Relaxed structures from a DFT study of a vacancy of Co in Co (Fm-3m)

They can include metastable forms and reference structures, such as a clean host or a free molecule. Learned potentials proposed many of the starting structures, and made any amorphous part.

A periodic cell (Co107, net moment 182 μB), relaxed in RPBE:
107
Lattice="0 -10.6665 0 -10.6665 0 0 0 0 -10.6665" pbc="T T T"
Co -5.333 -8.889 -10.661
Co -5.333 -5.337 -10.664
Co -7.115 -3.555 -10.664
Co -3.552 -3.555 -10.664
Co 0 -3.555 -10.661
Co -5.333 -1.774 -10.664
Co 0 -10.648 -10.648
Co -8.907 -8.889 -10.648
Co -1.759 -8.889 -10.648
Co 0 -7.129 -10.648
Co -5.333 -10.661 -8.889
Co -8.907 -10.648 -8.889
Co -1.759 -10.648 -8.889
Co -7.124 -8.889 -8.889
Co -3.543 -8.889 -8.889
Co -8.907 -7.129 -8.889
Co -5.333 -7.117 -8.889
Co -1.759 -7.129 -8.889
Co -7.122 -5.344 -8.889
Co -3.545 -5.344 -8.889
Co 0 -5.346 -8.889
Co -8.894 -3.555 -8.889
Co -5.333 -3.555 -8.889
Co -1.772 -3.555 -8.889
Co -7.122 -1.767 -8.889
Co -3.545 -1.767 -8.889
Co 0 -1.765 -8.889
Co 0 -10.648 -7.129
Co -8.907 -8.889 -7.129
Co -5.333 -8.889 -7.117
Co -1.759 -8.889 -7.129
Co -7.11 -7.111 -7.111
Co -3.557 -7.111 -7.111
Co 0 -7.129 -7.129
Co -8.889 -5.332 -7.111
Co -5.333 -5.337 -7.114
Co -1.778 -5.332 -7.111
Co -7.115 -3.555 -7.114
Co -3.552 -3.555 -7.114
Co 0 -3.555 -7.117
Co -8.889 -1.779 -7.111
Co -5.333 -1.774 -7.114
Co -1.778 -1.779 -7.111
Co -7.11 0 -7.111
Co -3.557 0 -7.111
Co -5.333 -10.664 -5.337
Co -7.122 -8.889 -5.344
Co -3.545 -8.889 -5.344
Co 0 -8.889 -5.346
Co -8.889 -7.111 -5.332
Co -5.333 -7.114 -5.337
Co -1.778 -7.111 -5.332
Co -7.112 -5.334 -5.334
Co -3.555 -5.334 -5.334
Co 0 -5.344 -5.344
Co -8.891 -3.555 -5.337
Co -5.333 -3.555 -5.337
Co -1.775 -3.555 -5.337
Co -7.112 -1.777 -5.334
Co -3.555 -1.777 -5.334
Co 0 -1.767 -5.344
Co -8.889 0 -5.332
Co -1.778 0 -5.332
Co -7.115 -10.664 -3.555
Co -3.552 -10.664 -3.555
Co 0 -10.661 -3.555
Co -8.894 -8.889 -3.555
Co -5.333 -8.889 -3.555
Co -1.772 -8.889 -3.555
Co -7.115 -7.114 -3.555
Co -3.552 -7.114 -3.555
Co 0 -7.117 -3.555
Co -8.891 -5.337 -3.555
Co -5.333 -5.337 -3.555
Co -1.775 -5.337 -3.555
Co -7.115 -3.555 -3.555
Co -3.551 -3.555 -3.555
Co 0 -3.555 -3.555
Co -8.891 -1.774 -3.555
Co -5.333 -1.774 -3.555
Co -1.775 -1.774 -3.555
Co -5.333 -10.664 -1.774
Co -7.122 -8.889 -1.767
Co -3.545 -8.889 -1.767
Co 0 -8.889 -1.765
Co -8.889 -7.111 -1.779
Co -5.333 -7.114 -1.774
Co -1.778 -7.111 -1.779
Co -7.112 -5.334 -1.777
Co -3.555 -5.334 -1.777
Co 0 -5.344 -1.767
Co -8.891 -3.555 -1.774
Co -5.333 -3.555 -1.774
Co -1.775 -3.555 -1.774
Co -7.112 -1.777 -1.777
Co -3.555 -1.777 -1.777
Co 0 -1.767 -1.767
Co -8.889 0 -1.779
Co -1.778 0 -1.779
Co -7.11 -7.111 0
Co -3.557 -7.111 0
Co -8.889 -5.332 0
Co -1.778 -5.332 0
Co -8.889 -1.779 0
Co -1.778 -1.779 0
Co -7.11 0 0
Co -3.557 0 0

A periodic cell (Co107, net moment 173.1 μB), relaxed in PBEsol:
107
Lattice="0 -10.3999 0 -10.3999 0 0 0 0 -10.3999" pbc="T T T"
Co 0 -10.38 -10.38
Co -8.687 -8.667 -10.38
Co -5.2 -8.667 -10.394
Co -1.713 -8.667 -10.38
Co 0 -6.953 -10.38
Co -5.2 -5.203 -10.397
Co -6.937 -3.467 -10.397
Co -3.463 -3.467 -10.397
Co 0 -3.467 -10.394
Co -5.2 -1.73 -10.397
Co -8.687 -10.38 -8.667
Co -5.2 -10.394 -8.667
Co -1.713 -10.38 -8.667
Co -6.945 -8.667 -8.667
Co -3.455 -8.667 -8.667
Co -8.687 -6.953 -8.667
Co -1.713 -6.953 -8.667
Co -5.2 -6.939 -8.667
Co -6.944 -5.211 -8.667
Co -3.456 -5.211 -8.667
Co 0 -5.212 -8.667
Co -8.672 -3.467 -8.667
Co -5.2 -3.467 -8.667
Co -1.727 -3.467 -8.667
Co -6.944 -1.722 -8.667
Co -3.456 -1.722 -8.667
Co 0 -1.721 -8.667
Co 0 -10.38 -6.953
Co -8.687 -8.667 -6.953
Co -1.713 -8.667 -6.953
Co 0 -6.953 -6.953
Co -5.2 -8.667 -6.939
Co -6.933 -6.934 -6.934
Co -3.467 -6.934 -6.934
Co -8.667 -5.199 -6.934
Co -5.2 -5.203 -6.936
Co -1.733 -5.199 -6.934
Co -6.937 -3.467 -6.936
Co -3.463 -3.467 -6.936
Co 0 -3.467 -6.939
Co -8.667 -1.734 -6.934
Co -5.2 -1.73 -6.936
Co -1.733 -1.734 -6.934
Co -6.933 0.001 -6.934
Co -3.467 0.001 -6.934
Co -5.2 -10.397 -5.203
Co -6.944 -8.667 -5.211
Co -3.456 -8.667 -5.211
Co 0 -8.667 -5.212
Co -8.667 -6.934 -5.199
Co -5.2 -6.936 -5.203
Co -1.733 -6.934 -5.199
Co -6.934 -5.2 -5.2
Co -3.466 -5.2 -5.2
Co 0 -5.211 -5.211
Co -8.669 -3.467 -5.203
Co -5.2 -3.467 -5.205
Co -1.731 -3.467 -5.203
Co -6.934 -1.733 -5.2
Co -3.466 -1.733 -5.2
Co 0 -1.722 -5.211
Co -8.667 0.001 -5.199
Co -1.733 0.001 -5.199
Co -6.937 -10.397 -3.467
Co -3.463 -10.397 -3.467
Co 0 -10.394 -3.467
Co -8.672 -8.667 -3.467
Co -5.2 -8.667 -3.467
Co -1.727 -8.667 -3.467
Co -6.937 -6.936 -3.467
Co -3.463 -6.936 -3.467
Co 0 -6.939 -3.467
Co -8.669 -5.203 -3.467
Co -5.2 -5.205 -3.467
Co -1.731 -5.203 -3.467
Co -6.938 -3.467 -3.467
Co -3.461 -3.467 -3.467
Co 0 -3.467 -3.467
Co -8.669 -1.73 -3.467
Co -5.2 -1.728 -3.467
Co -1.731 -1.73 -3.467
Co -5.2 -10.397 -1.73
Co -6.944 -8.667 -1.722
Co -3.456 -8.667 -1.722
Co 0 -8.667 -1.721
Co -8.667 -6.934 -1.734
Co -5.2 -6.936 -1.73
Co -1.733 -6.934 -1.734
Co -6.934 -5.2 -1.733
Co -3.466 -5.2 -1.733
Co 0 -5.211 -1.722
Co -8.669 -3.467 -1.73
Co -5.2 -3.467 -1.728
Co -1.731 -3.467 -1.73
Co -6.934 -1.733 -1.733
Co -3.466 -1.733 -1.733
Co 0 -1.722 -1.722
Co -8.667 0.001 -1.734
Co -1.733 0.001 -1.734
Co -6.933 -6.934 0.001
Co -3.467 -6.934 0.001
Co -8.667 -5.199 0.001
Co -1.733 -5.199 0.001
Co -8.667 -1.734 0.001
Co -1.733 -1.734 0.001
Co -6.933 0.001 0.001
Co -3.467 0.001 0.001
